Relaxed structures: Pm-3m RuAl(100) on Pnma PbCl2(101)

12 cells of RuAl(100) on 2 of PbCl2(101), with [010] along [010]; the film is strained by +1.2% and −1.0% in the plane and +0.1% along its normal. The learned potential PET-MAD placed the film on the substrate, for up to three pairs of terminations. DFT then relaxed up to 6 Å on each side of the interface, with the rest of the substrate held and the rest of the film rigid, and the same atoms of each slab alone.

The interface (48 Al, 64 Cl, 32 Pb and 48 Ru atoms), relaxed in r2SCAN+rVV10:
192
Lattice="9.048 0 0 0 11.8001 0 0 0 48" pbc="T T F"
Cl 1.132 4.398 6.984
Cl 5.656 4.398 6.984
Cl 1.126 11.04 7.603
Cl 5.65 11.04 7.603
Pb 3.372 9.362 7.84
Pb 7.896 9.362 7.84
Cl 3.39 1.83 8.608
Cl 7.914 1.83 8.608
Pb 3.388 4.557 8.629
Pb 7.912 4.557 8.629
Cl 1.131 7.586 8.763
Cl 5.655 7.586 8.763
Pb 1.123 1.069 10.353
Pb 5.647 1.069 10.353
Cl 3.391 10.049 10.386
Cl 7.915 10.049 10.386
Cl 1.13 3.827 10.723
Cl 5.654 3.827 10.723
Cl 3.39 6.485 11.234
Cl 7.915 6.485 11.234
Pb 1.124 8.144 11.609
Pb 5.648 8.144 11.609
Cl 3.389 1.556 12.153
Cl 7.913 1.556 12.153
Cl 1.131 10.92 12.899
Cl 5.655 10.92 12.899
Pb 3.393 4.287 13.468
Pb 7.917 4.287 13.468
Cl 1.131 6.062 13.77
Cl 5.655 6.062 13.77
Cl 3.393 8.683 14.345
Cl 7.917 8.683 14.345
Cl 1.131 2.573 14.595
Cl 5.655 2.573 14.595
Pb 3.393 11.532 14.592
Pb 7.917 11.532 14.592
Cl 3.393 5.036 16.228
Cl 7.917 5.036 16.228
Pb 1.131 7.878 16.232
Pb 5.655 7.878 16.232
Cl 1.131 10.727 16.479
Cl 5.655 10.727 16.479
Cl 3.393 1.548 17.054
Cl 7.917 1.548 17.054
Pb 1.131 3.323 17.356
Pb 5.655 3.323 17.356
Cl 3.393 8.49 17.924
Cl 7.917 8.49 17.924
Cl 1.131 6.067 18.706
Cl 5.655 6.067 18.706
Pb 3.393 11.235 19.274
Pb 7.917 11.235 19.274
Cl 1.131 1.209 19.576
Cl 5.655 1.209 19.576
Cl 3.393 3.83 20.151
Cl 7.917 3.83 20.151
Pb 3.393 6.68 20.399
Pb 7.917 6.68 20.399
Cl 1.131 9.521 20.402
Cl 5.655 9.521 20.402
Cl 3.393 0.184 22.035
Cl 7.917 0.184 22.035
Pb 1.131 3.025 22.038
Pb 5.655 3.025 22.038
Cl 1.131 5.875 22.285
Cl 5.655 5.875 22.285
Cl 3.393 8.496 22.86
Cl 7.917 8.496 22.86
Pb 1.131 10.27 23.162
Pb 5.655 10.27 23.162
Cl 3.393 3.638 23.731
Cl 7.917 3.638 23.731
Cl 1.197 1.284 24.455
Cl 5.673 1.228 24.747
Pb 3.402 6.31 24.953
Pb 8.022 6.389 24.951
Cl 3.311 10.74 25.426
Cl 1.112 8.026 25.513
Cl 8.022 10.798 25.607
Cl 5.722 8.085 25.678
Pb 8.122 1.756 26.077
Cl 1.196 4.616 26.064
Cl 5.486 4.602 26.065
Pb 3.298 2.45 26.486
Pb 5.432 10.716 27.048
Cl 1.504 1.507 28.36
Cl 5.075 1.52 28.381
Cl 3.295 7.479 28.838
Cl 3.305 4.256 28.884
Pb 6.134 5.814 28.941
Pb 0.517 9.187 28.894
Cl 3.284 10.678 28.941
Cl 7.804 11.792 28.884
Cl 7.796 3.149 28.965
Pb 0.353 5.919 29.04
Cl 6.266 9.007 29.575
Ru 7.794 1.532 30.734
Ru 1.849 1.529 30.781
Ru 4.741 1.613 30.81
Ru 4.745 4.338 30.846
Ru 1.854 4.39 30.808
Ru 1.87 7.498 30.838
Ru 4.769 7.537 30.78
Ru 7.753 7.524 30.827
Ru 7.774 10.447 30.846
Ru 4.735 10.466 30.843
Ru 7.805 4.476 30.935
Ru 1.87 10.542 30.911
Al 0.322 5.992 32.238
Al 6.253 5.988 32.238
Al 0.293 8.964 32.242
Al 0.29 0.143 32.296
Al 6.259 0.132 32.292
Al 0.318 2.964 32.277
Al 6.295 2.965 32.319
Al 3.294 5.939 32.259
Al 3.315 8.978 32.328
Al 3.327 0.167 32.386
Al 3.265 2.967 32.393
Al 6.279 8.966 32.402
Ru 7.822 4.518 33.744
Ru 1.783 7.468 33.742
Ru 1.77 1.551 33.815
Ru 4.813 1.569 33.825
Ru 7.817 1.56 33.769
Ru 1.77 4.514 33.758
Ru 4.808 4.516 33.757
Ru 4.794 7.441 33.759
Ru 7.822 7.448 33.754
Ru 1.771 10.419 33.775
Ru 4.804 10.436 33.805
Ru 7.824 10.425 33.762
Al 0.26 0.08 35.278
Al 3.285 0.083 35.287
Al 6.327 0.085 35.277
Al 0.262 3.051 35.261
Al 3.287 3.056 35.27
Al 6.324 3.057 35.267
Al 0.269 5.992 35.253
Al 3.284 5.988 35.259
Al 6.317 5.986 35.255
Al 0.264 8.931 35.251
Al 3.291 8.932 35.264
Al 6.317 8.93 35.256
Ru 1.781 1.565 36.75
Ru 4.797 1.565 36.75
Ru 7.813 1.565 36.75
Ru 1.781 4.515 36.75
Ru 4.797 4.515 36.75
Ru 7.813 4.515 36.75
Ru 1.781 7.465 36.75
Ru 4.797 7.465 36.75
Ru 7.813 7.465 36.75
Ru 1.781 10.415 36.75
Ru 4.797 10.415 36.75
Ru 7.813 10.415 36.75
Al 0.274 0.089 38.197
Al 3.29 0.089 38.197
Al 6.306 0.089 38.197
Al 0.274 3.04 38.197
Al 3.29 3.04 38.197
Al 6.306 3.04 38.197
Al 0.274 5.989 38.197
Al 3.29 5.989 38.197
Al 6.306 5.989 38.197
Al 0.274 8.94 38.197
Al 3.29 8.94 38.197
Al 6.306 8.94 38.197
Ru 1.782 1.563 39.754
Ru 4.798 1.563 39.754
Ru 7.814 1.563 39.754
Ru 1.782 4.513 39.754
Ru 4.798 4.513 39.754
Ru 7.814 4.513 39.754
Ru 1.782 7.463 39.754
Ru 4.798 7.463 39.754
Ru 7.814 7.463 39.754
Ru 1.782 10.414 39.754
Ru 4.798 10.414 39.754
Ru 7.814 10.414 39.754
Al 0.274 0.091 41.016
Al 3.29 0.091 41.016
Al 6.306 0.091 41.016
Al 0.274 3.041 41.016
Al 3.29 3.041 41.016
Al 6.306 3.041 41.016
Al 0.274 5.991 41.016
Al 3.29 5.991 41.016
Al 6.306 5.991 41.016
Al 0.274 8.941 41.016
Al 3.29 8.941 41.016
Al 6.306 8.941 41.016

The strained slab of Pm-3m RuAl(100) alone (48 Al and 48 Ru atoms), relaxed in r2SCAN+rVV10:
96
Lattice="9.048 0 0 0 11.8001 0 0 0 24" pbc="T T F"
Ru 1.696 1.369 6.968
Ru 7.822 1.445 6.983
Ru 4.759 1.743 6.971
Ru 1.771 4.499 7.017
Ru 4.346 4.483 6.998
Ru 8.115 4.588 6.965
Ru 4.779 7.27 6.966
Ru 7.779 7.364 6.988
Ru 1.722 7.638 6.977
Ru 2.156 10.385 6.993
Ru 4.736 10.396 7.02
Ru 7.451 10.478 6.976
Al 6.354 3.08 8.293
Al 0.166 8.988 8.316
Al 0.235 -0.001 8.389
Al 6.187 0.18 8.425
Al 0.275 2.939 8.401
Al 6.279 5.909 8.369
Al 0.318 6.069 8.443
Al 6.227 8.823 8.388
Al 3.344 0.18 8.462
Al 3.124 2.915 8.458
Al 3.153 6.082 8.464
Al 3.37 8.817 8.46
Ru 4.713 4.478 9.787
Ru 7.817 4.499 9.811
Ru 1.797 10.38 9.801
Ru 7.725 10.398 9.81
Ru 1.713 1.499 9.902
Ru 7.779 1.545 9.851
Ru 4.787 1.623 9.884
Ru 1.733 4.497 9.874
Ru 4.791 7.397 9.896
Ru 7.775 7.448 9.853
Ru 1.718 7.519 9.895
Ru 4.777 10.397 9.866
Al 0.221 0.037 11.344
Al 6.291 3.054 11.346
Al 6.281 5.938 11.342
Al 0.212 8.955 11.348
Al 3.269 0.073 11.352
Al 6.27 0.084 11.355
Al 0.226 3.02 11.357
Al 3.239 3.025 11.366
Al 0.231 5.98 11.356
Al 3.242 5.97 11.353
Al 3.273 8.924 11.366
Al 6.275 8.918 11.358
Ru 1.745 1.548 12.819
Ru 4.761 1.548 12.819
Ru 7.777 1.548 12.819
Ru 1.745 4.498 12.819
Ru 4.761 4.498 12.819
Ru 7.777 4.498 12.819
Ru 1.745 7.448 12.819
Ru 4.761 7.448 12.819
Ru 7.777 7.448 12.819
Ru 1.745 10.398 12.819
Ru 4.761 10.398 12.819
Ru 7.777 10.398 12.819
Al 0.237 0.073 14.266
Al 3.254 0.073 14.266
Al 6.27 0.073 14.266
Al 0.237 3.023 14.266
Al 3.254 3.023 14.266
Al 6.27 3.023 14.266
Al 0.237 5.973 14.266
Al 3.254 5.973 14.266
Al 6.27 5.973 14.266
Al 0.237 8.923 14.266
Al 3.254 8.923 14.266
Al 6.27 8.923 14.266
Ru 1.745 1.547 15.824
Ru 4.761 1.547 15.824
Ru 7.777 1.547 15.824
Ru 1.745 4.497 15.824
Ru 4.761 4.497 15.824
Ru 7.777 4.497 15.824
Ru 1.745 7.447 15.824
Ru 4.761 7.447 15.824
Ru 7.777 7.447 15.824
Ru 1.745 10.397 15.824
Ru 4.761 10.397 15.824
Ru 7.777 10.397 15.824
Al 0.237 0.075 17.086
Al 3.253 0.075 17.086
Al 6.269 0.075 17.086
Al 0.237 3.025 17.086
Al 3.253 3.025 17.086
Al 6.269 3.025 17.086
Al 0.237 5.975 17.086
Al 3.253 5.975 17.086
Al 6.269 5.975 17.086
Al 0.237 8.925 17.086
Al 3.253 8.925 17.086
Al 6.269 8.925 17.086

The interface (48 Al, 64 Cl, 32 Pb and 48 Ru atoms), relaxed in r2SCAN+rVV10:
192
Lattice="9.048 0 0 0 11.8001 0 0 0 48" pbc="T T F"
Cl 1.132 4.398 6.509
Cl 5.656 4.398 6.509
Cl 1.126 11.04 7.128
Cl 5.65 11.04 7.128
Pb 3.372 9.362 7.365
Pb 7.896 9.362 7.365
Cl 3.39 1.83 8.133
Cl 7.914 1.83 8.133
Pb 3.388 4.557 8.154
Pb 7.912 4.557 8.154
Cl 1.131 7.586 8.289
Cl 5.655 7.586 8.289
Pb 1.123 1.069 9.878
Pb 5.647 1.069 9.878
Cl 3.391 10.049 9.911
Cl 7.915 10.049 9.911
Cl 1.13 3.827 10.248
Cl 5.654 3.827 10.248
Cl 3.39 6.485 10.759
Cl 7.915 6.485 10.759
Pb 1.124 8.144 11.134
Pb 5.648 8.144 11.134
Cl 3.389 1.556 11.678
Cl 7.913 1.556 11.678
Cl 1.131 10.92 12.425
Cl 5.655 10.92 12.425
Pb 3.393 4.287 12.993
Pb 7.917 4.287 12.993
Cl 1.131 6.062 13.296
Cl 5.655 6.062 13.296
Cl 3.393 8.683 13.87
Cl 7.917 8.683 13.87
Cl 1.131 2.573 14.121
Cl 5.655 2.573 14.121
Pb 3.393 11.532 14.118
Pb 7.917 11.532 14.118
Cl 3.393 5.036 15.754
Cl 7.917 5.036 15.754
Pb 1.131 7.878 15.757
Pb 5.655 7.878 15.757
Cl 1.131 10.727 16.005
Cl 5.655 10.727 16.005
Cl 3.393 1.548 16.579
Cl 7.917 1.548 16.579
Pb 1.131 3.323 16.881
Pb 5.655 3.323 16.881
Cl 3.393 8.49 17.45
Cl 7.917 8.49 17.45
Cl 1.131 6.067 18.231
Cl 5.655 6.067 18.231
Pb 3.393 11.235 18.8
Pb 7.917 11.235 18.8
Cl 1.131 1.209 19.102
Cl 5.655 1.209 19.102
Cl 3.393 3.83 19.676
Cl 7.917 3.83 19.676
Pb 3.393 6.68 19.924
Pb 7.917 6.68 19.924
Cl 1.131 9.521 19.927
Cl 5.655 9.521 19.927
Cl 3.393 0.184 21.56
Cl 7.917 0.184 21.56
Pb 1.131 3.025 21.563
Pb 5.655 3.025 21.563
Cl 1.131 5.875 21.811
Cl 5.655 5.875 21.811
Cl 3.393 8.496 22.385
Cl 7.917 8.496 22.385
Pb 1.131 10.27 22.687
Pb 5.655 10.27 22.687
Cl 3.393 3.638 23.256
Cl 7.917 3.638 23.256
Cl 5.656 1.329 24.029
Cl 1.139 1.239 24.137
Pb 3.23 6.364 24.596
Pb 8.082 6.364 24.598
Cl 5.656 7.988 24.705
Cl 1.136 8.198 24.976
Cl 3.477 10.86 25.292
Cl 7.846 10.864 25.277
Pb 3.499 1.814 25.726
Pb 7.818 1.827 25.717
Cl 5.674 4.5 25.847
Cl 1.13 4.668 25.846
Pb 5.673 9.918 26.87
Cl 3.526 7.231 27.314
Cl 7.796 7.247 27.312
Cl 5.667 0.945 27.471
Pb 5.668 5.7 28.399
Pb 1.144 8.644 28.706
Cl 3.871 3.635 28.929
Cl 7.479 3.641 28.925
Cl 1.156 1.064 28.959
Pb 1.145 5.383 29.049
Cl 3.815 10.198 29.046
Cl 7.533 10.214 29.044
Al 1.156 1.037 31.217
Al 4.114 3.918 31.254
Al 7.245 3.919 31.253
Al 4.145 9.969 31.297
Al 7.214 9.97 31.295
Al 4.187 1.05 31.448
Al 7.173 1.05 31.448
Al 1.157 3.895 31.414
Al 4.163 6.995 31.407
Al 7.197 6.995 31.406
Al 1.157 7.086 31.37
Al 1.156 9.947 31.449
Ru 5.68 5.442 32.512
Ru 2.655 5.484 32.576
Ru 8.705 5.483 32.575
Ru 5.68 8.474 32.594
Ru 2.662 2.502 32.693
Ru 8.698 2.502 32.692
Ru 5.68 2.553 32.651
Ru 2.68 8.464 32.71
Ru 8.68 8.464 32.709
Ru 2.662 11.405 32.696
Ru 5.68 11.372 32.669
Ru 8.699 11.405 32.696
Al 4.167 4.033 34.15
Al 7.194 4.033 34.15
Al 1.156 1.055 34.212
Al 4.196 1.062 34.22
Al 7.165 1.062 34.219
Al 1.156 4.03 34.179
Al 1.156 6.939 34.167
Al 4.199 6.935 34.157
Al 7.162 6.935 34.157
Al 1.156 9.925 34.227
Al 4.185 9.919 34.201
Al 7.176 9.919 34.2
Ru 2.667 2.546 35.686
Ru 8.694 2.546 35.686
Ru 5.681 2.558 35.681
Ru 2.67 5.489 35.664
Ru 5.681 5.479 35.661
Ru 8.691 5.489 35.664
Ru 2.67 8.422 35.676
Ru 5.681 8.423 35.672
Ru 8.691 8.422 35.676
Ru 2.67 11.388 35.702
Ru 5.681 11.382 35.699
Ru 8.691 11.388 35.702
Al 1.157 1.061 37.141
Al 4.172 1.061 37.141
Al 7.188 1.061 37.141
Al 1.157 4.011 37.141
Al 4.172 4.011 37.141
Al 7.188 4.011 37.141
Al 1.157 6.961 37.141
Al 4.172 6.961 37.141
Al 7.188 6.961 37.141
Al 1.157 9.912 37.141
Al 4.172 9.912 37.141
Al 7.188 9.912 37.141
Ru 2.666 2.537 38.633
Ru 5.682 2.537 38.633
Ru 8.698 2.537 38.633
Ru 2.666 5.487 38.633
Ru 5.682 5.487 38.633
Ru 8.698 5.487 38.633
Ru 2.666 8.437 38.633
Ru 5.682 8.437 38.633
Ru 8.698 8.437 38.633
Ru 2.666 11.387 38.633
Ru 5.682 11.387 38.633
Ru 8.698 11.387 38.633
Al 1.159 1.063 40.102
Al 4.175 1.063 40.102
Al 7.19 1.063 40.102
Al 1.159 4.013 40.102
Al 4.175 4.013 40.102
Al 7.19 4.013 40.102
Al 1.159 6.963 40.102
Al 4.175 6.963 40.102
Al 7.19 6.963 40.102
Al 1.159 9.913 40.102
Al 4.175 9.913 40.102
Al 7.19 9.913 40.102
Ru 2.667 2.538 41.492
Ru 5.683 2.538 41.492
Ru 8.699 2.538 41.492
Ru 2.667 5.488 41.492
Ru 5.683 5.488 41.492
Ru 8.699 5.488 41.492
Ru 2.667 8.438 41.492
Ru 5.683 8.438 41.492
Ru 8.699 8.438 41.492
Ru 2.667 11.388 41.492
Ru 5.683 11.388 41.492
Ru 8.699 11.388 41.492

The strained slab of Pm-3m RuAl(100) alone (48 Al and 48 Ru atoms), relaxed in r2SCAN+rVV10:
96
Lattice="9.048 0 0 0 11.8001 0 0 0 24" pbc="T T F"
Al 1.16 1.058 6.965
Al 4.176 1.058 6.965
Al 7.191 1.058 6.965
Al 1.16 4.008 6.965
Al 4.176 4.008 6.965
Al 7.191 4.008 6.965
Al 1.16 6.958 6.965
Al 4.176 6.958 6.965
Al 7.191 6.958 6.965
Al 1.16 9.908 6.965
Al 4.176 9.908 6.965
Al 7.191 9.908 6.965
Ru 2.668 2.533 8.186
Ru 5.684 2.533 8.186
Ru 8.7 2.533 8.186
Ru 2.668 5.483 8.186
Ru 5.684 5.483 8.186
Ru 8.7 5.483 8.186
Ru 2.668 8.433 8.186
Ru 5.684 8.433 8.186
Ru 8.7 8.433 8.186
Ru 2.668 11.383 8.186
Ru 5.684 11.383 8.186
Ru 8.7 11.383 8.186
Al 1.16 1.058 9.754
Al 4.176 1.058 9.754
Al 7.191 1.058 9.754
Al 1.16 4.008 9.754
Al 4.176 4.008 9.754
Al 7.191 4.008 9.754
Al 1.16 6.958 9.754
Al 4.176 6.958 9.754
Al 7.191 6.958 9.754
Al 1.16 9.908 9.754
Al 4.176 9.908 9.754
Al 7.191 9.908 9.754
Ru 2.667 2.533 11.231
Ru 5.684 2.533 11.231
Ru 8.7 2.533 11.231
Ru 2.667 5.483 11.231
Ru 5.684 5.483 11.231
Ru 8.7 5.483 11.231
Ru 2.667 8.433 11.231
Ru 5.684 8.433 11.231
Ru 8.7 8.433 11.231
Ru 2.667 11.383 11.231
Ru 5.684 11.383 11.231
Ru 8.7 11.383 11.231
Al 1.159 1.058 12.694
Al 4.175 1.058 12.694
Al 7.191 1.058 12.694
Al 1.159 4.008 12.694
Al 4.175 4.008 12.694
Al 7.191 4.008 12.694
Al 1.159 6.958 12.694
Al 4.175 6.958 12.694
Al 7.191 6.958 12.694
Al 1.159 9.908 12.694
Al 4.175 9.908 12.694
Al 7.191 9.908 12.694
Ru 2.669 2.534 14.186
Ru 5.685 2.534 14.186
Ru 8.701 2.534 14.186
Ru 2.669 5.484 14.186
Ru 5.685 5.484 14.186
Ru 8.701 5.484 14.186
Ru 2.669 8.434 14.186
Ru 5.685 8.434 14.186
Ru 8.701 8.434 14.186
Ru 2.669 11.384 14.186
Ru 5.685 11.384 14.186
Ru 8.701 11.384 14.186
Al 1.161 1.059 15.656
Al 4.177 1.059 15.656
Al 7.193 1.059 15.656
Al 1.161 4.009 15.656
Al 4.177 4.009 15.656
Al 7.193 4.009 15.656
Al 1.161 6.959 15.656
Al 4.177 6.959 15.656
Al 7.193 6.959 15.656
Al 1.161 9.909 15.656
Al 4.177 9.909 15.656
Al 7.193 9.909 15.656
Ru 2.67 2.534 17.046
Ru 5.686 2.534 17.046
Ru 8.702 2.534 17.046
Ru 2.67 5.484 17.046
Ru 5.686 5.484 17.046
Ru 8.702 5.484 17.046
Ru 2.67 8.434 17.046
Ru 5.686 8.434 17.046
Ru 8.702 8.434 17.046
Ru 2.67 11.385 17.046
Ru 5.686 11.385 17.046
Ru 8.702 11.385 17.046
